Relaxed structures: amorphous Ge38Se33Te29

A learned potential made each cell by melting and quenching, and DFT then relaxed it at 0 K.

A cell of the glass, with its volume free (Ge38Se33Te29), relaxed in r2SCAN+rVV10:
100
Lattice="14.4971 0 0 0 14.4971 0 0 0 14.4971" pbc="T T T"
Se 12.636 9.322 0.129
Se 5.931 3.584 0.293
Te 6.027 7.189 0.757
Te 3.843 12.439 0.782
Te 7.439 0.021 1.342
Ge 1.378 12.979 1.439
Te 11.792 0.41 1.507
Ge 1.279 6.213 1.568
Se 2.393 4.094 1.886
Te 13.246 6.014 1.928
Te 9.239 3.648 2.113
Ge 6.843 2.44 2.215
Ge 3.884 10.265 2.25
Se 1.346 0.699 2.288
Te 8.123 10.793 2.316
Ge 6.067 9.177 2.486
Se 0.144 11.362 2.57
Te 9.624 6.896 3.017
Te 2.627 7.993 3.07
Ge 13.664 0.811 3.252
Se 6.234 5.368 3.449
Te 6.058 13.51 3.512
Se 11.723 10.539 3.621
Ge 9.693 9.308 3.939
Te 5.023 1.946 4.15
Se 13.707 3.009 4.223
Se 9.496 1.224 4.433
Ge 1.306 10.166 4.443
Se 3.605 11.151 4.41
Ge 7.714 6.613 4.837
Ge 4.658 4.447 4.979
Te 6.211 8.743 5.106
Te 2.055 5.132 5.207
Te 13.813 7.367 5.225
Ge 7.935 14.092 5.29
Se 13.409 14.133 5.323
Ge 12.296 9.469 5.645
Se 9.178 12.134 5.766
Se 2.211 1.532 6.057
Ge 14.303 1.719 6.146
Te 11.115 4.659 6.156
Ge 9.861 2.413 6.488
Te 9.915 8.984 6.655
Ge 8.713 5.398 6.896
Se 7.74 3.228 7.172
Se 5.289 5.254 7.159
Se 13.732 10.649 7.191
Te 3.363 12.335 7.369
Ge 3.035 5.897 7.457
Ge 0.099 8.392 7.496
Se 6.94 14.363 7.492
Te 2.762 8.541 7.825
Ge 2.403 0.144 7.929
Se 10.674 0.676 7.91
Ge 8.113 12.256 7.881
Se 13.748 2.825 8.116
Se 0.305 13.808 8.778
Se 8.338 6.554 9.021
Te 6.483 10.562 8.953
Ge 11.184 10.003 9.226
Se 13.518 7.324 9.256
Ge 1.623 11.567 9.355
Se 9.995 12.323 9.426
Se 2.458 5.055 9.535
Ge 5.154 13.157 9.527
Se 3.656 1.177 9.646
Ge 10.239 1.535 10.097
Ge 14.442 1.417 10.2
Se 10.71 3.847 10.167
Ge 2.793 7.318 10.496
Ge 8.553 4.766 10.636
Te 6.504 3.165 10.72
Te 13.132 11.037 10.871
Ge 0.34 8.56 10.99
Se 5.261 7.523 11.099
Te 9.994 8.674 11.343
Ge 8.298 11.396 11.26
Ge 8.093 1.238 11.363
Te 3.321 12.21 11.399
Te 12.099 0.138 11.482
Ge 2.157 0.213 11.555
Se 6.917 13.728 11.668
Se 14.252 6.557 12.486
Se 8.657 5.766 12.845
Ge 11.523 10.232 12.768
Se 3.284 5.163 12.902
Ge 5.134 8.614 13.215
Te 14.231 3.149 13.288
Se 6.402 10.642 13.41
Se 9.142 1.744 13.486
Te 2.561 9.261 13.519
Te 3.67 1.209 13.591
Te 0.201 13.05 13.566
Te 9.888 12.046 13.67
Ge 1.787 6.805 13.752
Ge 13.296 0.744 13.86
Ge 2.231 3.32 14.106
Ge 12.206 6.976 14.069
Ge 8.21 3.847 14.202
Ge 8.584 9.644 14.319

A cell of the glass, with its volume free (Ge38Se33Te29), relaxed in r2SCAN+rVV10:
100
Lattice="14.6226 0 0 0 14.6226 0 0 0 14.6226" pbc="T T T"
Ge 3.886 7.533 0.036
Se 4.237 9.916 0.097
Ge 7.745 12.494 0.18
Te 13.493 13.416 0.206
Te 6.341 6.835 0.409
Te 14.318 4.96 0.532
Te 4.691 0.169 0.594
Se 8.117 10.306 0.962
Ge 0.084 2.474 1.237
Ge 7.306 0.111 1.257
Se 9.026 4.309 1.309
Se 11.677 10.708 1.341
Ge 11.197 14.272 1.401
Ge 6.069 9.215 1.483
Ge 11.486 8.349 1.579
Ge 0.98 8.633 1.648
Se 5.051 3.993 1.925
Se 2.588 6.853 1.903
Te 12.193 2.158 2.052
Ge 3.981 1.906 2.591
Ge 7.263 3.58 2.791
Te 2.288 10.64 2.78
Se 9.537 7.921 2.9
Se 1.619 2.279 3.067
Te 13.569 7.775 3.079
Ge 9.61 5.567 3.242
Ge 12.605 11.248 3.481
Te 7.916 1.131 3.554
Se 12.202 13.571 3.595
Se 5.852 9.426 3.818
Ge 0.313 11.09 4.394
Te 8.73 12.34 4.357
Te 13.934 4.363 4.452
Ge 3.537 8.786 4.534
Se 7.689 5.111 4.584
Se 4.819 13.329 4.636
Ge 13.099 1.718 4.681
Ge 11.412 4.913 4.853
Te 1.001 13.564 4.95
Te 4.35 1.754 5.233
Te 3.9 4.574 5.216
Se 11.585 10.081 5.254
Te 10.689 2.556 5.812
Ge 6.758 12.74 5.924
Ge 10.475 11.897 6.304
Ge 3.079 12.677 6.261
Te 0.566 9.381 6.351
Se 11.039 6.579 6.49
Ge 3.295 10.202 6.784
Ge 0.886 3.631 6.852
Te 6.191 10.53 7.206
Te 11.836 13.915 7.363
Ge 4.308 4.642 7.734
Se 14.561 5.854 7.673
Te 13.867 12.01 7.678
Te 7.451 14.268 7.942
Se 4.06 6.997 8.009
Se 13.907 2.013 8.08
Se 6.47 3.722 8.064
Ge 12.154 5.358 8.23
Se 9.795 10.65 8.175
Te 3.281 14.492 8.177
Ge 11.599 2.823 8.464
Te 7.913 7.486 8.958
Se 2.648 3.572 9.09
Ge 6.465 12.18 9.218
Ge 2.77 10.25 9.392
Ge 9.845 12.619 9.635
Ge 1.382 5.654 9.728
Ge 5.509 7.276 9.891
Se 11.636 6.905 10.054
Ge 13.74 11.14 10.148
Te 4.014 12.716 10.129
Te 0.032 8.723 10.343
Ge 6.6 3.677 10.442
Ge 14.591 1.538 10.572
Ge 9.412 6.426 10.78
Se 4.645 9.277 10.831
Se 7.893 11.489 10.946
Se 5.669 1.656 11.218
Te 14.214 4.221 11.241
Te 9.053 3.878 11.309
Te 12.038 0.968 11.367
Se 5.298 5.434 11.418
Se 11.689 11.409 11.404
Se 0.451 12.664 11.459
Ge 7.993 14.057 12.042
Ge 12.931 13.344 12.279
Te 2.551 6.896 12.449
Se 9.323 8.014 12.579
Ge 14.411 7.726 12.893
Ge 1.339 4.629 13.187
Se 5.964 12.937 13.263
Se 2.776 2.842 13.528
Se 9.674 12.803 13.507
Ge 5.83 2.429 13.655
Te 11.48 7.183 13.804
Te 0.869 0.903 13.932
Se 8.183 1.451 14.123
Se 0.484 9.668 14.215

A cell of the glass, with its volume free (Ge38Se33Te29), relaxed in r2SCAN+rVV10:
100
Lattice="14.5967 0 0 0 14.5967 0 0 0 14.5967" pbc="T T T"
Te 9.647 8.93 0.055
Ge 0.23 12.313 0.12
Te 1.73 4.013 0.248
Ge 0.094 8.174 0.22
Te 12.499 14.027 0.425
Se 5.734 10.208 0.675
Se 1.995 9.481 1.075
Te 3.404 12.999 1.182
Se 8.903 4.67 1.497
Se 4.231 6.509 1.547
Te 11.542 10.314 1.597
Ge 11.338 4.614 1.825
Ge 7.87 9.66 1.767
Se 0.217 6.589 2.044
Ge 14.357 3.193 2.245
Se 1.062 1.103 2.273
Ge 2.33 7.627 2.501
Ge 4.04 10.715 2.588
Se 8.711 11.772 2.562
Se 14.518 11.98 2.598
Te 7.855 1.921 2.655
Se 11.854 2.499 2.715
Ge 13.862 14.261 2.734
Ge 8.91 6.28 3.276
Te 11.449 6.662 3.448
Se 4.582 3.76 3.547
Se 7.391 8.114 3.491
Te 5.936 14.564 3.456
Ge 7.192 12.345 4.286
Ge 6.751 3.362 4.513
Se 5.503 10.81 4.634
Te 0.73 4.375 4.761
Te 3.088 8.035 4.936
Te 13.668 9.447 4.965
Ge 13.245 0.227 5.081
Te 2.249 12.455 5.134
Se 7.958 5.265 5.22
Ge 3.164 3.676 5.441
Ge 10.543 12.043 5.406
Te 10.71 0.185 5.574
Se 2.978 1.252 5.743
Ge 1.522 9.971 5.771
Ge 13.987 2.466 6.063
Ge 5.421 0.202 6.164
Te 11.745 3.762 6.382
Se 8.249 12.483 6.364
Se 6.691 2.217 6.575
Te 14.182 12.968 6.645
Se 10.496 8.166 6.764
Ge 12.745 8.858 7.304
Te 3.751 5.105 7.538
Ge 3.799 12.2 7.488
Te 11.524 12.711 7.857
Ge 2.429 1.303 8.101
Te 7.244 9.298 8.153
Se 0.25 2.303 8.284
Te 2.149 10.069 8.257
Ge 12.338 5.276 8.407
Te 14.278 6.965 8.362
Te 8.39 4.943 8.583
Ge 10.351 6.671 8.623
Se 12.672 10.535 8.963
Se 2.543 13.784 9.036
Ge 3.843 3.067 9.146
Se 9.509 1.124 9.658
Ge 5.388 10.326 9.834
Se 6.008 2.563 9.928
Ge 9.752 3.44 10.229
Te 4.343 7.733 10.407
Ge 7.977 8.288 10.399
Te 6.295 13.692 10.373
Te 12.261 4.032 10.674
Se 10.308 7.868 10.685
Ge 0.099 9.303 11.025
Te 2.573 3.991 11.216
Ge 6.542 6.413 11.334
Se 12.935 0.194 11.379
Ge 10.576 0.268 11.616
Se 10.173 12.5 11.706
Se 4.424 12.746 11.844
Se 7.033 10.052 11.929
Ge 5.764 3.863 11.989
Ge 7.832 12.367 11.957
Se 12.568 9.869 12.219
Se 2.039 10.562 12.322
Te 8.589 3.822 12.553
Te 0.904 6.992 12.551
Ge 3.091 8.48 12.604
Se 1.393 0.295 12.875
Ge 2.686 2.234 13.217
Ge 14.103 3.831 13.264
Ge 13.777 1.234 13.432
Se 6.763 6.932 13.743
Te 9.988 1.679 13.754
Ge 5.108 13.662 13.94
Te 5.14 1.732 13.963
Se 7.424 13.152 14.179
Se 12.356 5.19 14.35
Ge 13.367 10.24 14.37
Ge 4.805 8.053 14.452

A cell of the glass, with its volume free (Ge38Se33Te29), relaxed in r2SCAN+rVV10:
100
Lattice="14.674 0 0 0 14.674 0 0 0 14.674" pbc="T T T"
Ge 12.642 3.131 0.163
Te 11.639 0.76 0.353
Ge 0.425 3.006 0.45
Ge 14.046 8.517 0.416
Te 0.913 12.072 0.468
Se 4.781 2.394 0.602
Ge 7.142 1.739 0.931
Ge 1.594 9.542 0.917
Se 7.924 6.071 0.965
Te 9.557 11.893 0.973
Ge 11.022 9.742 1.231
Se 4.869 11.054 1.156
Se 7.151 14.101 1.173
Ge 14.244 6.271 1.489
Te 4.29 7.382 1.723
Ge 3.411 4.371 1.82
Te 11.983 4.927 1.894
Ge 7.34 8.195 2.125
Se 13.187 9.954 2.177
Se 3.493 14.556 2.312
Se 1.561 2.647 2.608
Te 8.705 2.994 2.554
Ge 3.383 9.76 2.722
Se 9.993 8.32 2.938
Ge 5.479 13.259 2.9
Se 0.466 6.263 3.732
Se 14.662 13.587 3.694
Se 4.452 4.068 4.043
Te 7.586 11.306 3.999
Ge 4.799 6.39 4.063
Ge 2.326 13.816 4.223
Ge 0.4 3.995 4.302
Se 7.178 6.836 4.306
Se 13.145 2.567 4.444
Ge 8.538 1.634 4.735
Ge 9.693 9.979 4.73
Se 10.292 14.614 4.87
Te 11.739 11.491 5.058
Te 6.357 0.345 5.239
Ge 14.406 0.67 5.289
Te 3.755 11.979 5.35
Se 0.688 10.005 5.488
Se 2.052 0.919 5.816
Te 3.449 7.638 5.943
Ge 6.778 8.739 5.963
Se 9.175 3.487 6.092
Ge 8.136 13.044 6.061
Ge 13.282 9.983 6.528
Se 9.194 8.743 6.631
Te 0.969 3.937 6.827
Se 12.418 7.833 7.086
Ge 1.57 11.7 7.134
Ge 11.109 0.22 7.152
Ge 3.042 5.429 7.299
Se 13.45 0 7.384
Te 5.365 4.239 7.472
Ge 6.461 6.707 7.496
Ge 10.035 2.303 7.96
Te 14.557 7.119 8.314
Se 8.577 5.87 8.39
Se 10.416 13.063 8.536
Te 4.343 13.924 8.514
Te 11.692 4.175 8.698
Se 2.747 10.129 8.75
Te 6.55 12.349 8.812
Te 13.491 11.15 8.871
Se 8.035 1.577 9.098
Ge 0.639 9.393 9.474
Se 2.606 5.891 9.588
Ge 8.508 13.977 9.643
Te 5.673 7.963 9.793
Ge 4.98 5.25 10.158
Ge 8.18 7.333 10.17
Se 9.565 9.26 10.236
Te 0.545 2.963 10.838
Ge 12.638 3.092 10.838
Se 11.519 1.012 10.869
Se 1.408 13.712 11.011
Ge 3.706 14.432 11.04
Te 4.216 2.437 11.122
Se 8.619 5.851 11.963
Te 0.359 9.055 12.074
Ge 0.346 0.788 12.228
Te 8.579 13.98 12.257
Te 12.498 12.125 12.534
Ge 9.278 9.561 12.577
Ge 12.666 0.041 12.709
Te 11.922 4.577 12.831
Te 5.006 13.283 12.953
Se 4.937 5.77 13.147
Te 2.925 9.296 13.101
Ge 9.931 11.903 13.054
Ge 5.493 3.397 13.21
Se 6.983 9.14 13.298
Te 8.002 2.76 13.352
Ge 7.144 6.758 13.562
Te 11.328 8.354 13.698
Se 1.604 1.131 14.213
Ge 3.275 11.803 14.169
Se 1.044 5.225 14.514

A cell of the glass, with its volume free (Ge38Se33Te29), relaxed in r2SCAN+rVV10:
100
Lattice="14.6059 0 0 0 14.6059 0 0 0 14.6059" pbc="T T T"
Se 6.138 3.756 0.343
Se 13.603 2.192 0.477
Se 4.314 0.542 0.64
Ge 6.517 6.03 0.882
Te 0.734 13.196 0.867
Se 8.854 6.524 1.242
Te 10.802 13.539 1.539
Te 1.421 6.693 1.642
Te 12.358 7.744 1.645
Ge 3.989 12.882 1.629
Ge 3.82 7.561 1.701
Ge 0.124 9.061 1.895
Te 11.323 10.584 2.023
Ge 6.365 9.723 2.147
Te 6.656 12.47 2.189
Te 7.773 1.48 2.56
Se 3.867 9.72 2.716
Se 5.358 6.199 2.98
Se 3.977 2.75 3.548
Ge 9.64 14.556 3.587
Se 2.73 13.396 3.813
Te 13.06 4.71 3.925
Ge 10.373 4.114 4.402
Ge 12.231 7.292 4.387
Ge 6.089 2.138 4.465
Te 9.582 6.779 4.512
Ge 3.126 0.87 4.75
Se 11.356 1.339 4.702
Se 6.987 9.671 4.656
Ge 5.977 12.022 4.786
Te 13.144 13.201 4.822
Se 7.321 4.11 4.984
Se 0.321 9.504 5.095
Ge 4.879 8.278 5.176
Se 1.117 1.893 5.582
Te 8.414 13.4 5.598
Te 2.012 6.331 5.695
Se 11.227 9.99 5.974
Ge 13.461 11.025 6.16
Te 5.215 0.587 6.373
Ge 14.53 0.05 6.501
Ge 13.385 4.492 6.652
Ge 8.704 8.271 6.721
Ge 1.463 8.532 6.978
Ge 9.832 11.653 6.966
Ge 11.053 1.519 7.084
Ge 6.413 4.748 7.073
Te 10.637 4.085 7.214
Se 12.888 6.928 7.167
Se 6.398 7.129 7.189
Se 4.178 3.86 7.377
Te 3.746 9.804 7.351
Te 1.701 13.167 7.631
Ge 3.135 5.955 8.048
Se 7.892 10.729 7.969
Se 13.187 1.196 8.135
Te 14.458 11.325 8.561
Se 11.133 12.697 8.624
Ge 9.81 0.077 8.734
Te 7.616 3.536 8.978
Se 7.494 14.219 9.085
Ge 11.711 6.957 9.228
Se 9.372 7.463 9.174
Te 0.895 5.127 9.35
Ge 0.734 7.881 9.401
Ge 4.355 7.918 9.41
Ge 5.125 2.884 9.731
Ge 9.191 9.97 9.998
Te 2.392 1.644 10.402
Te 13.06 8.822 10.394
Te 11.823 4.729 10.609
Se 4.697 13.328 10.663
Se 10.264 1.002 10.92
Se 2.394 8.584 10.888
Se 4.681 4.963 11.008
Te 6.738 9.405 11.075
Ge 8.058 0.183 11.329
Ge 2.513 4.117 11.3
Se 1.041 12.455 11.348
Se 14.507 1.723 11.355
Te 8.206 5.595 11.922
Ge 6.068 11.757 11.914
Se 6.524 1.817 12.155
Ge 3.066 13.097 12.426
Te 11.875 12.511 12.76
Se 8.035 12.88 12.757
Se 9.934 9.064 12.981
Ge 12.191 2.801 13.187
Te 12.261 5.766 13.177
Ge 14.398 12.103 13.323
Ge 7.894 3.42 13.365
Ge 0.784 2.087 13.531
Se 1.759 4.288 13.519
Ge 9.784 6.734 13.638
Te 14.259 9.468 13.748
Te 4.282 11.137 13.717
Ge 2.331 0.193 14.081
Ge 11.714 10.249 14.09
Se 5.086 7.481 14.237
Te 9.891 2.154 14.451

A cell of the glass, with its volume free (Ge38Se33Te29), relaxed in r2SCAN+rVV10:
100
Lattice="14.651 0 0 0 14.651 0 0 0 14.651" pbc="T T T"
Te 13.378 0.641 0.035
Ge 14.228 3.446 0.173
Te 0.718 7.047 0.248
Se 3.278 4.664 0.48
Se 6.046 1.978 0.67
Te 4.213 9.069 0.741
Se 9.491 0.579 0.764
Te 10.89 7.508 0.805
Ge 6.479 10.314 1.225
Se 6.365 12.704 1.176
Ge 13.303 8.095 1.523
Te 13.918 10.636 1.47
Te 11.605 3.463 2.415
Te 1.4 1.82 2.604
Ge 7.949 4.645 2.788
Ge 3.985 4.801 2.789
Ge 11.206 5.942 2.869
Se 2.594 11.981 2.877
Te 5.93 6.458 3.047
Ge 14.565 4.265 3.1
Ge 1.435 9.813 3.089
Se 7.411 10.072 3.395
Ge 7.143 12.447 3.429
Te 4.29 2.405 3.826
Ge 13.224 11.931 3.849
Se 2.097 5.814 3.858
Se 9.092 13.734 3.925
Te 13.282 7.153 3.976
Te 12.49 0.249 4.226
Se 9.387 6.149 4.45
Se 11.244 10.614 4.488
Te 7.026 2.837 4.656
Ge 0.248 1.121 4.803
Ge 3.771 11.573 4.897
Te 5.483 13.489 5.13
Se 4.292 9.315 5.271
Se 0.156 10.548 5.303
Ge 11.489 2.572 5.383
Ge 10.055 12.32 5.605
Te 14.162 3.404 5.851
Ge 2.552 4.547 6.039
Ge 11.032 5.132 6.182
Ge 1.82 12.02 6.27
Se 4.676 5.918 6.486
Te 1.982 14.643 6.451
Ge 6.662 4.362 6.938
Te 8.003 11.708 7.126
Ge 11.23 13.796 7.217
Se 10.443 1.329 7.388
Se 12.004 7.57 7.523
Se 13.591 13.594 7.549
Te 1.275 6.531 7.596
Se 8.059 8.008 7.609
Ge 3.828 9.166 7.681
Se 9.601 4.301 8.002
Te 5.356 2.22 8.107
Se 1.618 10.579 8.248
Te 11.691 10.067 8.504
Ge 9.091 9.886 8.645
Ge 3.873 6.583 8.771
Se 5.175 10.959 8.762
Ge 8.57 6.182 9.043
Se 1.642 2.758 9.093
Ge 3.771 3.901 9.417
Se 12.877 4.441 9.417
Ge 0.574 4.838 9.471
Te 10.613 12.82 9.614
Ge 12.089 6.675 9.701
Ge 13.118 13.571 9.884
Ge 3.197 11.36 9.954
Se 6.54 5.587 10.078
Ge 7.133 3.117 10.348
Se 3.014 13.682 10.386
Se 13.353 1.228 10.589
Se 10.008 6.678 10.836
Se 14.295 11.976 11.191
Te 8.781 10.079 11.267
Te 13.233 8.256 11.416
Te 10.346 1.224 11.46
Se 1.582 5.708 11.457
Te 4.776 2.687 11.731
Te 2.415 9.571 11.685
Te 7.805 0.121 11.875
Ge 1.315 13.451 12.043
Ge 6.378 9.277 12.298
Ge 0.145 0.894 12.478
Se 5.574 11.678 12.555
Ge 14.238 6.227 12.687
Te 8.879 3.904 12.871
Se 12.743 4.467 13.126
Se 1.509 2.55 13.311
Ge 8.577 12.098 13.328
Se 11.08 12.324 13.37
Ge 3.626 10.869 13.589
Ge 11.036 14.635 13.693
Ge 7.967 1.701 13.986
Ge 5.254 3.888 14.071
Te 7.109 5.68 14.125
Se 8.023 9.439 14.301
Te 2.209 12.895 14.397
